Relaxed structures from a DFT study of interstitial H near the interface of pseudomorphic Al0.5Ga0.5N on GaN(0001)

They can include metastable forms and reference structures, such as a clean host or a free molecule. Learned potentials proposed many of the starting structures, and made any amorphous part.

A periodic cell (Al40Ga120HN160, charge +1), relaxed in r2SCAN:
321
Lattice="12.7344 0 0 0 11.0283 0 0 0 25.6158" pbc="T T T"
N 0 1.834 0.72
N 3.182 1.831 0.674
N 6.369 1.839 0.721
N 9.546 1.838 0.675
N 1.589 4.589 0.698
N 4.779 4.595 0.722
N 7.956 4.595 0.676
N 11.14 4.595 0.721
N 6.363 7.353 0.676
N 9.547 7.356 0.719
N 12.728 7.352 0.698
N 1.593 10.112 0.722
N 4.774 10.106 0.676
N 7.958 10.111 0.722
N 11.134 10.109 0.673
N 3.179 7.35 0.752
Ga 1.578 6.424 1.242
Ga 1.596 0.924 1.342
Ga 4.775 0.914 1.326
Ga 7.963 0.922 1.343
Ga 11.129 0.917 1.325
Ga 3.195 3.66 1.318
Ga 6.377 3.676 1.343
Ga 9.539 3.671 1.331
Ga 12.722 3.666 1.332
Ga 4.793 6.429 1.339
Ga 7.95 6.429 1.327
Ga 11.127 6.429 1.334
Ga 3.19 9.208 1.339
Ga 6.364 9.188 1.331
Ga 9.55 9.195 1.342
Ga 12.723 9.208 1.319
N 1.594 0.923 3.3
N 4.785 0.918 3.287
N 7.961 0.922 3.299
N 11.129 0.924 3.286
N 3.21 3.649 3.28
N 6.372 3.678 3.299
N 9.549 3.679 3.291
N 12.717 3.658 3.289
N 4.799 6.429 3.295
N 7.955 6.428 3.288
N 11.12 6.43 3.29
N 3.193 9.217 3.295
N 6.368 9.188 3.292
N 9.549 9.191 3.299
N 12.722 9.228 3.281
N 1.6 6.443 3.382
Ga 3.201 1.811 3.937
Ga 6.373 1.841 3.933
Ga 9.544 1.845 3.936
Ga 12.72 1.813 3.933
Ga 1.603 4.426 3.921
Ga 4.788 4.591 3.938
Ga 7.96 4.595 3.936
Ga 11.133 4.592 3.938
Ga 3.292 7.417 3.93
Ga 6.387 7.356 3.938
Ga 9.524 7.356 3.933
Ga 12.601 7.444 3.922
Ga 1.593 10.118 3.938
Ga 4.796 10.124 3.938
Ga 7.957 10.114 3.932
Ga 11.119 10.133 3.937
H 1.504 6.365 4.401
N 0 1.839 5.886
N 3.185 1.839 5.888
N 6.367 1.839 5.888
N 9.551 1.84 5.89
N 1.593 4.599 5.869
N 4.776 4.596 5.889
N 7.96 4.597 5.89
N 11.143 4.597 5.888
N 0.003 7.353 5.871
N 3.184 7.353 5.88
N 6.369 7.354 5.89
N 9.551 7.353 5.887
N 1.592 10.11 5.888
N 4.777 10.111 5.89
N 7.959 10.111 5.888
N 11.142 10.111 5.888
Ga 1.591 0.921 6.531
Ga 4.779 0.921 6.532
Ga 7.959 0.92 6.529
Ga 11.14 0.922 6.532
Ga 3.191 3.675 6.532
Ga 6.37 3.675 6.531
Ga 9.549 3.676 6.53
Ga 12.729 3.675 6.531
Ga 4.781 6.432 6.534
Ga 7.96 6.433 6.532
Ga 11.138 6.432 6.531
Ga 0 9.198 6.533
Ga 3.185 9.197 6.534
Ga 6.37 9.192 6.531
Ga 9.548 9.192 6.53
Ga 1.596 6.438 6.572
N 1.591 0.919 8.483
N 4.775 0.92 8.482
N 7.958 0.92 8.483
N 11.143 0.92 8.482
N 0.001 3.678 8.481
N 3.182 3.678 8.479
N 6.366 3.677 8.484
N 9.551 3.678 8.481
N 1.591 6.434 8.493
N 4.774 6.434 8.484
N 7.959 6.434 8.482
N 11.144 6.435 8.481
N 0 9.19 8.48
N 3.182 9.19 8.484
N 6.367 9.191 8.482
N 9.55 9.191 8.483
Ga 3.185 1.838 9.122
Ga 6.367 1.838 9.124
Ga 9.551 1.84 9.121
Ga 12.732 1.837 9.124
Ga 1.593 4.59 9.129
Ga 4.775 4.595 9.125
Ga 7.96 4.596 9.122
Ga 11.14 4.595 9.124
Ga 3.188 7.356 9.132
Ga 6.369 7.354 9.122
Ga 9.548 7.353 9.124
Ga 12.729 7.357 9.129
Ga 1.59 10.11 9.125
Ga 4.778 10.111 9.122
Ga 7.957 10.11 9.124
Ga 11.142 10.111 9.121
N 3.185 1.84 11.072
N 6.364 1.837 11.078
N 9.552 1.84 11.072
N 12.731 1.838 11.077
N 1.593 4.596 11.075
N 4.771 4.594 11.078
N 7.96 4.597 11.072
N 11.14 4.594 11.077
N 0.001 7.354 11.075
N 3.18 7.351 11.081
N 6.368 7.354 11.073
N 9.548 7.351 11.077
N 1.588 10.108 11.078
N 4.776 10.111 11.073
N 7.956 10.108 11.078
N 11.144 10.111 11.072
Ga 1.592 0.921 11.71
Ga 4.773 0.918 11.72
Ga 7.959 0.92 11.709
Ga 11.139 0.918 11.72
Ga -0.001 3.677 11.712
Ga 3.182 3.675 11.722
Ga 6.368 3.677 11.71
Ga 9.548 3.675 11.72
Ga 1.589 6.432 11.723
Ga 4.777 6.434 11.712
Ga 7.956 6.432 11.72
Ga 11.142 6.434 11.711
Ga 3.184 9.193 11.712
Ga 6.364 9.19 11.72
Ga 9.551 9.191 11.709
Ga 12.731 9.191 11.722
N 1.622 0.938 13.66
N 4.743 0.901 13.684
N 7.99 0.938 13.66
N 11.111 0.901 13.683
N 0.031 3.695 13.661
N 3.151 3.658 13.685
N 6.397 3.695 13.66
N 9.519 3.659 13.683
N 1.56 6.415 13.685
N 7.927 6.416 13.684
N 4.806 6.452 13.661
N 11.173 6.452 13.661
N 3.214 9.209 13.661
N 6.335 9.172 13.684
N 9.582 9.209 13.66
N 12.702 9.172 13.685
Ga 0 1.839 14.28
Al 3.183 1.838 14.268
Ga 6.367 1.839 14.279
Al 9.55 1.838 14.267
Al 1.591 4.595 14.269
Ga 4.776 4.596 14.28
Al 7.958 4.596 14.267
Ga 11.143 4.596 14.28
Al -0.001 7.353 14.268
Ga 3.184 7.353 14.281
Al 6.367 7.353 14.268
Ga 9.551 7.353 14.28
Ga 1.592 10.111 14.281
Al 4.775 10.11 14.268
Ga 7.959 10.11 14.279
Al 11.142 10.11 14.267
N 3.149 1.819 16.163
N 9.517 1.819 16.161
N 0.029 1.856 16.238
N 6.395 1.855 16.237
N 1.558 4.576 16.163
N 4.803 4.612 16.238
N 7.925 4.576 16.162
N 11.171 4.612 16.238
N 6.333 7.333 16.162
N 12.7 7.333 16.163
N 3.212 7.369 16.238
N 9.579 7.369 16.237
N 1.62 10.126 16.238
N 4.741 10.09 16.162
N 7.987 10.126 16.237
N 11.109 10.09 16.162
Al 1.595 0.922 16.802
Ga 4.766 0.914 16.806
Al 7.962 0.922 16.8
Ga 11.133 0.914 16.805
Al 0.003 3.679 16.803
Ga 3.174 3.672 16.807
Al 6.37 3.679 16.801
Ga 9.542 3.672 16.805
Ga 1.582 6.428 16.808
Al 4.778 6.436 16.802
Ga 7.95 6.429 16.805
Al 11.146 6.436 16.802
Al 3.187 9.193 16.802
Ga 6.358 9.186 16.805
Al 9.554 9.193 16.801
Ga 12.725 9.185 16.807
N 1.625 0.939 18.698
N 7.992 0.939 18.695
N 0.034 3.697 18.698
N 6.4 3.697 18.696
N 4.808 6.453 18.698
N 11.177 6.454 18.698
N 3.217 9.209 18.698
N 9.584 9.21 18.696
N 4.742 0.9 18.766
N 11.109 0.9 18.766
N 3.15 3.658 18.768
N 9.518 3.658 18.766
N 1.558 6.414 18.769
N 7.925 6.415 18.766
N 6.333 9.171 18.766
N 12.701 9.171 18.768
Ga 0.006 1.842 19.332
Al 3.178 1.835 19.332
Ga 6.373 1.842 19.331
Al 9.545 1.835 19.33
Al 1.586 4.593 19.335
Ga 4.781 4.599 19.333
Al 7.953 4.592 19.331
Ga 11.148 4.599 19.333
Al 6.361 7.35 19.332
Al 12.729 7.349 19.335
Ga 3.189 7.356 19.335
Ga 9.556 7.356 19.332
Ga 1.598 10.113 19.333
Al 4.769 10.106 19.332
Ga 7.965 10.114 19.331
Al 11.137 10.106 19.332
N 3.147 1.818 21.227
N 9.513 1.817 21.224
N 1.555 4.575 21.232
N 7.922 4.574 21.225
N 6.329 7.331 21.227
N 12.698 7.33 21.232
N 4.737 10.087 21.227
N 11.106 10.088 21.227
N 0.029 1.856 21.297
N 6.397 1.856 21.295
N 4.804 4.613 21.299
N 11.172 4.613 21.299
N 3.211 7.369 21.303
N 9.58 7.37 21.297
N 1.621 10.126 21.3
N 7.988 10.127 21.294
Al 1.594 0.921 21.86
Ga 4.766 0.913 21.858
Al 7.961 0.921 21.86
Ga 11.131 0.914 21.857
Al 0.002 3.678 21.863
Ga 3.174 3.67 21.86
Al 6.37 3.678 21.86
Ga 9.539 3.67 21.857
Ga 1.581 6.428 21.865
Al 4.778 6.435 21.863
Ga 7.948 6.427 21.857
Al 11.144 6.435 21.863
Al 3.187 9.192 21.863
Ga 6.358 9.185 21.858
Al 9.552 9.193 21.859
Ga 12.723 9.186 21.86
N 1.626 0.938 23.758
N 4.741 0.898 23.821
N 7.993 0.94 23.757
N 11.105 0.899 23.82
N 0.034 3.696 23.764
N 3.147 3.655 23.828
N 6.402 3.696 23.758
N 9.514 3.656 23.82
N 1.555 6.412 23.842
N 7.922 6.412 23.82
N 4.808 6.455 23.765
N 11.176 6.455 23.764
N 3.218 9.208 23.765
N 6.332 9.17 23.821
N 9.583 9.211 23.757
N 12.697 9.169 23.828
Ga 0.002 1.835 24.379
Al 3.181 1.831 24.388
Ga 6.372 1.84 24.381
Al 9.544 1.837 24.39
Al 1.587 4.585 24.389
Ga 4.783 4.595 24.38
Al 7.954 4.593 24.39
Ga 11.141 4.596 24.379
Ga 3.191 7.357 24.384
Al 6.365 7.352 24.39
Ga 9.549 7.357 24.379
Al 12.723 7.354 24.39
Ga 1.595 10.114 24.38
Al 4.775 10.108 24.39
Ga 7.961 10.114 24.382
Al 11.133 10.109 24.388

A periodic cell (Al40Ga120HN160, charge +1), relaxed in r2SCAN:
321
Lattice="12.7344 0 0 0 11.0283 0 0 0 25.6158" pbc="T T T"
N -0.001 1.83 0.722
N 3.178 1.833 0.68
N 6.364 1.835 0.725
N 9.544 1.824 0.673
N 1.588 4.591 0.679
N 4.771 4.593 0.725
N 7.944 4.594 0.673
N 11.137 4.59 0.733
N 3.179 7.349 0.727
N 6.359 7.348 0.679
N 12.731 7.349 0.679
N 9.544 7.352 0.721
N 1.591 10.105 0.726
N 4.769 10.104 0.68
N 7.955 10.105 0.724
N 11.137 10.103 0.679
Ga 1.597 0.915 1.341
Ga 4.766 0.911 1.33
Ga 7.956 0.915 1.338
Ga 11.135 0.909 1.325
Ga 0.01 3.667 1.322
Ga 3.176 3.668 1.329
Ga 6.362 3.675 1.338
Ga 9.524 3.659 1.294
Ga 1.583 6.426 1.331
Ga 4.775 6.433 1.342
Ga 7.946 6.43 1.325
Ga 11.141 6.444 1.322
Ga 3.186 9.188 1.343
Ga 6.356 9.183 1.329
Ga 9.55 9.192 1.34
Ga 12.726 9.185 1.328
N 1.591 0.914 3.302
N 4.77 0.914 3.294
N 7.955 0.914 3.299
N 11.139 0.912 3.292
N 3.175 3.669 3.295
N 6.359 3.674 3.299
N 9.509 3.651 3.269
N 12.728 3.667 3.294
N 1.58 6.424 3.3
N 4.77 6.431 3.301
N 7.95 6.431 3.292
N 11.132 6.43 3.293
N 3.182 9.185 3.302
N 6.36 9.186 3.293
N 9.548 9.188 3.301
N 12.727 9.184 3.295
Ga 11.094 4.565 3.761
Ga 3.184 1.832 3.931
Ga 6.361 1.834 3.923
Ga 9.546 1.819 3.915
Ga 12.733 1.825 3.921
Ga 1.593 4.586 3.925
Ga 4.768 4.594 3.924
Ga 7.94 4.599 3.915
Ga 3.177 7.347 3.928
Ga 6.358 7.352 3.928
Ga 9.538 7.353 3.921
Ga 12.729 7.354 3.925
Ga 1.591 10.102 3.924
Ga 4.772 10.106 3.93
Ga 7.951 10.104 3.923
Ga 11.139 10.104 3.929
H 12.091 5.143 5.486
N 11.258 4.658 5.849
N 0.01 1.804 5.887
N 3.188 1.836 5.891
N 6.373 1.844 5.884
N 9.574 1.853 5.88
N 1.582 4.583 5.897
N 4.783 4.598 5.885
N 7.983 4.607 5.879
N 3.176 7.343 5.889
N 12.719 7.341 5.896
N 6.362 7.355 5.888
N 9.526 7.373 5.887
N 1.596 10.095 5.885
N 4.775 10.109 5.889
N 7.955 10.122 5.884
N 11.141 10.104 5.89
Ga 1.614 0.893 6.529
Ga 4.782 0.918 6.525
Ga 7.957 0.924 6.523
Ga 11.151 0.904 6.532
Ga 9.5 3.647 6.535
Ga 3.2 3.673 6.526
Ga 6.367 3.677 6.523
Ga 1.594 6.431 6.541
Ga 4.772 6.435 6.527
Ga 7.944 6.447 6.531
Ga 0.006 9.195 6.527
Ga 3.189 9.182 6.527
Ga 6.365 9.195 6.526
Ga 9.536 9.214 6.529
Ga 0.089 3.568 6.605
Ga 11.092 6.558 6.606
N 1.598 0.916 8.484
N 4.783 0.921 8.478
N 7.969 0.928 8.477
N 11.15 0.918 8.482
N 0.011 3.664 8.516
N 3.191 3.676 8.479
N 6.38 3.68 8.477
N 9.576 3.689 8.456
N 1.592 6.431 8.489
N 4.777 6.434 8.482
N 7.961 6.438 8.481
N 11.138 6.446 8.516
N 0.003 9.19 8.481
N 3.187 9.188 8.482
N 6.372 9.194 8.479
N 9.551 9.194 8.484
Ga 0.008 1.816 9.148
Ga 3.193 1.838 9.121
Ga 6.371 1.84 9.12
Ga 9.562 1.838 9.12
Ga 1.613 4.599 9.138
Ga 4.783 4.596 9.122
Ga 7.965 4.604 9.12
Ga 11.155 4.6 9.135
Ga 0.014 7.362 9.139
Ga 3.188 7.353 9.126
Ga 6.366 7.358 9.121
Ga 9.534 7.365 9.148
Ga 1.598 10.105 9.126
Ga 4.78 10.112 9.119
Ga 7.958 10.116 9.124
Ga 11.146 10.107 9.125
N 0.002 1.833 11.09
N 3.19 1.839 11.072
N 6.369 1.838 11.073
N 9.558 1.845 11.066
N 1.6 4.596 11.081
N 4.779 4.594 11.075
N 7.97 4.596 11.066
N 11.146 4.595 11.079
N 0.006 7.355 11.081
N 3.184 7.35 11.079
N 6.372 7.354 11.071
N 9.548 7.354 11.09
N 1.592 10.107 11.079
N 4.78 10.111 11.07
N 7.96 10.112 11.076
N 11.147 10.111 11.074
Ga 1.601 0.917 11.717
Ga 4.778 0.918 11.72
Ga 7.963 0.923 11.709
Ga 11.142 0.917 11.727
Ga 0.007 3.676 11.717
Ga 3.19 3.673 11.725
Ga 6.373 3.677 11.709
Ga 9.553 3.676 11.726
Ga 1.595 6.433 11.729
Ga 4.78 6.434 11.711
Ga 7.956 6.432 11.726
Ga 11.146 6.437 11.717
Ga 0.001 9.192 11.728
Ga 3.189 9.191 11.711
Ga 6.368 9.191 11.721
Ga 9.553 9.196 11.717
N 1.627 0.937 13.663
N 4.747 0.901 13.682
N 7.994 0.939 13.657
N 11.112 0.901 13.685
N 0.034 3.694 13.662
N 3.156 3.658 13.685
N 6.403 3.695 13.657
N 9.522 3.658 13.684
N 1.563 6.415 13.687
N 7.929 6.414 13.684
N 4.809 6.451 13.659
N 11.176 6.451 13.663
N 3.218 9.208 13.66
N 6.339 9.172 13.682
N 9.584 9.21 13.663
N 12.705 9.173 13.687
Ga 0.004 1.838 14.283
Al 3.188 1.838 14.271
Ga 6.371 1.839 14.28
Al 9.553 1.838 14.271
Al 1.595 4.595 14.271
Ga 4.78 4.596 14.282
Al 7.961 4.595 14.271
Ga 11.146 4.596 14.285
Al 0.002 7.352 14.272
Ga 3.188 7.353 14.283
Al 6.369 7.353 14.269
Ga 9.553 7.353 14.283
Ga 1.596 10.109 14.284
Al 4.778 10.109 14.268
Ga 7.961 10.111 14.282
Al 11.144 10.109 14.273
N 3.152 1.818 16.162
N 9.518 1.819 16.163
N 0.031 1.854 16.238
N 6.398 1.855 16.236
N 1.56 4.575 16.163
N 4.806 4.611 16.236
N 7.927 4.575 16.162
N 11.173 4.611 16.239
N 6.335 7.332 16.162
N 12.702 7.332 16.164
N 3.214 7.368 16.238
N 9.581 7.369 16.238
N 1.623 10.125 16.238
N 4.743 10.089 16.161
N 7.989 10.126 16.237
N 11.11 10.089 16.164
Al 1.597 0.921 16.804
Ga 4.769 0.913 16.808
Al 7.964 0.921 16.804
Ga 11.135 0.914 16.81
Al 0.005 3.678 16.805
Ga 3.177 3.67 16.809
Al 6.372 3.678 16.804
Ga 9.543 3.671 16.81
Ga 1.585 6.427 16.809
Al 4.781 6.435 16.804
Ga 7.951 6.428 16.809
Al 11.147 6.435 16.805
Al 3.189 9.192 16.804
Ga 6.359 9.185 16.808
Al 9.555 9.192 16.804
Ga 12.727 9.184 16.81
N 1.626 0.938 18.697
N 7.993 0.938 18.697
N 0.034 3.695 18.698
N 6.402 3.695 18.697
N 4.81 6.452 18.696
N 11.177 6.452 18.698
N 3.218 9.209 18.697
N 9.585 9.209 18.697
N 4.743 0.899 18.766
N 11.11 0.899 18.767
N 3.151 3.656 18.767
N 9.518 3.656 18.768
N 1.559 6.413 18.767
N 7.926 6.413 18.767
N 6.334 9.17 18.766
N 12.702 9.17 18.767
Ga 0.007 1.841 19.336
Al 3.179 1.833 19.334
Ga 6.374 1.841 19.335
Al 9.545 1.834 19.335
Al 1.587 4.591 19.335
Ga 4.782 4.598 19.335
Al 7.953 4.591 19.335
Ga 11.149 4.598 19.337
Al 6.361 7.348 19.334
Al 12.729 7.348 19.335
Ga 3.191 7.355 19.335
Ga 9.557 7.355 19.336
Ga 1.599 10.112 19.335
Al 4.77 10.105 19.334
Ga 7.965 10.112 19.335
Al 11.137 10.104 19.334
N 3.147 1.815 21.227
N 9.513 1.815 21.228
N 1.554 4.572 21.228
N 7.921 4.572 21.228
N 6.329 7.329 21.227
N 12.697 7.329 21.228
N 4.738 10.086 21.227
N 11.105 10.086 21.227
N 0.03 1.854 21.298
N 6.396 1.853 21.296
N 4.804 4.611 21.297
N 11.172 4.611 21.299
N 3.213 7.368 21.297
N 9.58 7.368 21.298
N 1.621 10.125 21.297
N 7.988 10.124 21.296
Al 1.595 0.918 21.863
Ga 4.764 0.911 21.862
Al 7.96 0.918 21.862
Ga 11.132 0.91 21.86
Al 0.002 3.676 21.865
Ga 3.173 3.668 21.862
Al 6.368 3.676 21.862
Ga 9.539 3.668 21.862
Ga 1.582 6.426 21.862
Al 4.777 6.433 21.864
Ga 7.947 6.426 21.86
Al 11.145 6.433 21.864
Al 3.186 9.19 21.864
Ga 6.356 9.183 21.862
Al 9.553 9.191 21.863
Ga 12.724 9.183 21.862
N 1.626 0.936 23.76
N 4.738 0.896 23.824
N 7.99 0.935 23.759
N 11.106 0.894 23.822
N 0.033 3.693 23.764
N 3.146 3.652 23.824
N 6.397 3.693 23.759
N 9.512 3.652 23.826
N 1.555 6.41 23.824
N 7.92 6.412 23.822
N 4.807 6.451 23.761
N 11.175 6.451 23.764
N 3.216 9.207 23.761
N 6.329 9.167 23.823
N 9.583 9.209 23.76
N 12.698 9.167 23.824
Ga 0.003 1.834 24.38
Al 3.178 1.833 24.393
Ga 6.368 1.837 24.383
Al 9.544 1.828 24.387
Al 1.588 4.591 24.391
Ga 4.776 4.595 24.384
Al 7.948 4.592 24.387
Ga 11.144 4.594 24.382
Al 6.359 7.348 24.392
Al 12.731 7.348 24.391
Ga 3.185 7.352 24.386
Ga 9.549 7.354 24.38
Ga 1.595 10.108 24.385
Al 4.769 10.104 24.394
Ga 7.959 10.108 24.383
Al 11.137 10.103 24.392

A periodic cell (Al40Ga120HN160, charge -1), relaxed in r2SCAN:
321
Lattice="12.7344 0 0 0 11.0283 0 0 0 25.6158" pbc="T T T"
N 0 1.846 0.733
N 3.185 1.844 0.685
N 6.376 1.846 0.733
N 9.552 1.815 0.658
N 1.588 4.596 0.687
N 4.785 4.597 0.733
N 7.96 4.595 0.661
N 11.146 4.597 0.706
N 0.019 7.363 0.657
N 3.188 7.359 0.726
N 6.35 7.363 0.656
N 9.555 7.352 0.705
N 1.598 10.12 0.728
N 4.775 10.118 0.682
N 7.966 10.102 0.729
N 11.141 10.1 0.683
Ga 4.776 0.926 1.348
Ga 11.137 0.909 1.345
Ga 9.548 3.656 1.314
Ga 1.589 6.435 1.342
Ga 7.943 6.439 1.312
Ga 11.164 6.445 1.325
Ga -0.001 9.189 1.342
Ga 6.362 9.188 1.342
Ga 1.597 0.932 1.36
Ga 7.97 0.915 1.357
Ga 3.181 3.681 1.35
Ga 6.393 3.69 1.379
Ga 12.726 3.69 1.378
Ga 4.784 6.441 1.354
Ga 3.192 9.2 1.356
Ga 9.559 9.174 1.377
N 9.552 3.587 3.229
N 7.886 6.475 3.227
N 11.22 6.477 3.236
N 1.594 0.937 3.312
N 4.778 0.935 3.304
N 7.956 0.894 3.309
N 11.15 0.892 3.301
N 3.184 3.686 3.306
N 6.407 3.699 3.327
N 12.704 3.698 3.326
N 1.608 6.436 3.298
N 4.765 6.438 3.306
N 9.555 9.146 3.326
N 0.015 9.203 3.298
N 3.188 9.202 3.309
N 6.353 9.203 3.298
Ga 9.554 1.812 3.924
Ga 3.187 1.852 3.941
Ga 6.384 1.857 3.936
Ga 12.721 1.857 3.936
Ga 1.575 4.598 3.939
Ga 4.798 4.597 3.936
Ga 0.021 7.364 3.925
Ga 3.185 7.356 3.936
Ga 6.353 7.364 3.924
Ga 1.594 10.125 3.936
Ga 4.779 10.126 3.939
Ga 7.97 10.083 3.936
Ga 11.137 10.084 3.94
Ga 8.071 4.658 3.971
Ga 11.038 4.656 3.967
Ga 9.552 7.227 3.967
H 9.552 5.513 4.6
N 0.01 1.835 5.899
N 3.186 1.839 5.902
N 6.361 1.834 5.899
N 9.553 1.843 5.893
N 1.601 4.597 5.901
N 4.77 4.597 5.899
N 0.001 7.353 5.893
N 3.186 7.353 5.898
N 6.372 7.353 5.893
N 1.595 10.108 5.897
N 4.776 10.108 5.899
N 7.957 10.119 5.901
N 11.149 10.12 5.902
N 7.92 4.573 5.956
N 11.185 4.573 5.953
N 9.553 7.402 5.953
Ga 1.594 0.917 6.527
Ga 4.777 0.917 6.527
Ga 7.96 0.928 6.523
Ga 11.146 0.929 6.523
Ga 0.021 3.667 6.544
Ga 3.186 3.681 6.527
Ga 6.349 3.667 6.544
Ga 9.553 3.689 6.528
Ga 1.59 6.434 6.524
Ga 4.782 6.434 6.524
Ga 7.971 6.429 6.529
Ga 11.134 6.429 6.528
Ga -0.001 9.189 6.524
Ga 3.185 9.189 6.525
Ga 6.373 9.189 6.524
Ga 9.553 9.215 6.544
N 1.595 0.918 8.492
N 4.776 0.918 8.489
N 7.959 0.924 8.491
N 11.147 0.924 8.489
N 0.013 3.672 8.51
N 3.186 3.677 8.49
N 6.357 3.671 8.511
N 9.553 3.676 8.498
N 1.594 6.435 8.488
N 4.777 6.434 8.491
N 7.959 6.437 8.498
N 11.146 6.436 8.5
N 0.002 9.192 8.488
N 3.185 9.19 8.49
N 6.369 9.192 8.488
N 9.552 9.206 8.51
Ga 0.003 1.836 9.124
Ga 3.187 1.84 9.116
Ga 6.365 1.836 9.124
Ga 9.554 1.841 9.117
Ga 1.598 4.598 9.122
Ga 4.773 4.597 9.125
Ga 7.959 4.596 9.112
Ga 11.147 4.594 9.115
Ga 0.002 7.354 9.117
Ga 3.185 7.352 9.116
Ga 6.371 7.354 9.117
Ga 9.552 7.358 9.115
Ga 1.593 10.108 9.117
Ga 4.778 10.109 9.115
Ga 7.957 10.115 9.123
Ga 11.148 10.117 9.12
N 0.001 1.836 11.087
N 3.188 1.841 11.077
N 6.366 1.836 11.088
N 9.555 1.839 11.079
N 1.598 4.599 11.082
N 4.773 4.597 11.088
N 7.962 4.597 11.078
N 11.143 4.595 11.083
N 0.006 7.356 11.078
N 3.183 7.353 11.081
N 6.37 7.356 11.078
N 9.55 7.354 11.083
N 1.592 10.109 11.082
N 4.779 10.112 11.076
N 7.956 10.111 11.087
N 11.149 10.114 11.081
Ga 1.596 0.92 11.706
Ga 4.774 0.918 11.716
Ga 7.963 0.922 11.707
Ga 11.143 0.92 11.718
Ga 0.004 3.679 11.704
Ga 3.184 3.676 11.718
Ga 6.37 3.679 11.703
Ga 9.551 3.677 11.712
Ga 1.592 6.435 11.716
Ga 4.778 6.437 11.706
Ga 7.959 6.434 11.712
Ga 11.146 6.436 11.701
Ga 0.001 9.191 11.716
Ga 3.187 9.192 11.704
Ga 6.366 9.191 11.716
Ga 9.554 9.193 11.702
N 1.627 0.939 13.662
N 4.746 0.902 13.686
N 7.993 0.94 13.663
N 11.114 0.903 13.687
N 0.035 3.696 13.661
N 3.155 3.659 13.687
N 6.401 3.696 13.661
N 9.522 3.66 13.684
N 1.563 6.418 13.686
N 7.93 6.417 13.684
N 4.809 6.454 13.662
N 11.177 6.454 13.66
N 3.218 9.21 13.66
N 6.338 9.174 13.686
N 9.585 9.211 13.66
N 12.706 9.174 13.686
Ga 0.004 1.841 14.274
Al 3.186 1.84 14.264
Ga 6.37 1.841 14.274
Al 9.553 1.841 14.263
Al 1.594 4.597 14.263
Ga 4.779 4.598 14.274
Al 7.962 4.597 14.261
Ga 11.146 4.598 14.273
Al 0.003 7.354 14.262
Ga 3.187 7.355 14.275
Al 6.37 7.354 14.262
Ga 9.554 7.355 14.272
Ga 1.596 10.112 14.275
Al 4.778 10.111 14.263
Ga 7.963 10.112 14.274
Al 11.145 10.111 14.262
N 3.153 1.821 16.159
N 9.52 1.821 16.159
N 0.033 1.857 16.234
N 6.399 1.857 16.234
N 1.562 4.578 16.159
N 4.808 4.614 16.234
N 7.928 4.578 16.157
N 11.175 4.614 16.233
N 6.337 7.335 16.158
N 12.704 7.335 16.158
N 3.216 7.372 16.235
N 9.583 7.371 16.233
N 1.625 10.129 16.234
N 4.745 10.092 16.159
N 7.991 10.128 16.234
N 11.113 10.092 16.158
Al 1.599 0.924 16.799
Ga 4.77 0.917 16.803
Al 7.966 0.924 16.797
Ga 11.137 0.917 16.802
Al 0.007 3.681 16.797
Ga 3.178 3.673 16.803
Al 6.374 3.681 16.797
Ga 9.546 3.674 16.802
Ga 1.587 6.431 16.802
Al 4.782 6.438 16.798
Ga 7.954 6.431 16.801
Al 11.149 6.438 16.797
Al 3.191 9.195 16.799
Ga 6.362 9.188 16.802
Al 9.558 9.195 16.796
Ga 12.729 9.188 16.802
N 1.63 0.942 18.691
N 7.996 0.942 18.689
N 0.038 3.698 18.69
N 6.404 3.698 18.689
N 4.813 6.456 18.69
N 11.181 6.456 18.689
N 3.221 9.213 18.691
N 9.589 9.213 18.688
N 4.745 0.903 18.761
N 11.114 0.903 18.759
N 3.154 3.659 18.76
N 9.521 3.659 18.76
N 1.563 6.417 18.76
N 7.929 6.417 18.759
N 6.337 9.174 18.76
N 12.706 9.174 18.76
Ga 0.011 1.845 19.333
Al 3.182 1.838 19.334
Ga 6.377 1.845 19.333
Al 9.549 1.837 19.331
Al 1.591 4.594 19.331
Ga 4.785 4.601 19.333
Al 7.957 4.594 19.33
Ga 11.153 4.601 19.331
Al -0.001 7.352 19.331
Ga 3.194 7.36 19.333
Al 6.365 7.352 19.331
Ga 9.561 7.359 19.331
Ga 1.603 10.117 19.334
Al 4.773 10.11 19.333
Ga 7.969 10.116 19.331
Al 11.141 10.109 19.329
N 3.151 1.821 21.224
N 9.518 1.817 21.22
N 1.56 4.576 21.22
N 7.925 4.576 21.218
N 6.332 7.335 21.219
N 12.704 7.335 21.219
N 4.742 10.093 21.221
N 11.11 10.091 21.217
N 0.035 1.858 21.29
N 6.4 1.858 21.29
N 4.809 4.615 21.29
N 11.178 4.615 21.288
N 3.218 7.374 21.29
N 9.585 7.373 21.287
N 1.627 10.132 21.292
N 7.993 10.129 21.287
Al 1.599 0.925 21.87
Ga 4.769 0.918 21.869
Al 7.965 0.922 21.864
Ga 11.138 0.914 21.864
Al 0.009 3.68 21.865
Ga 3.177 3.674 21.87
Al 6.373 3.68 21.864
Ga 9.544 3.672 21.861
Ga 1.587 6.429 21.864
Al 4.781 6.437 21.864
Ga 7.952 6.43 21.86
Al 11.151 6.438 21.861
Al 3.191 9.196 21.867
Ga 6.361 9.19 21.863
Al 9.558 9.196 21.862
Ga 12.728 9.189 21.863
N 11.185 6.457 23.748
N 1.631 0.945 23.761
N 4.744 0.904 23.824
N 7.993 0.938 23.753
N 11.115 0.898 23.816
N 0.042 3.698 23.753
N 3.152 3.66 23.825
N 6.403 3.698 23.753
N 9.519 3.654 23.811
N 1.564 6.413 23.815
N 7.924 6.416 23.811
N 4.81 6.454 23.752
N 3.223 9.215 23.759
N 6.334 9.177 23.815
N 9.59 9.216 23.75
N 12.704 9.177 23.815
Ga 0.006 1.846 24.401
Al 3.183 1.841 24.407
Ga 6.378 1.846 24.402
Al 9.55 1.83 24.391
Al 1.59 4.595 24.408
Ga 4.787 4.6 24.402
Al 7.958 4.594 24.392
Ga 11.152 4.599 24.386
Al 0.006 7.356 24.389
Ga 3.192 7.358 24.395
Al 6.361 7.356 24.389
Ga 9.559 7.359 24.385
Ga 1.6 10.117 24.397
Al 4.775 10.113 24.404
Ga 7.969 10.111 24.399
Al 11.141 10.107 24.405
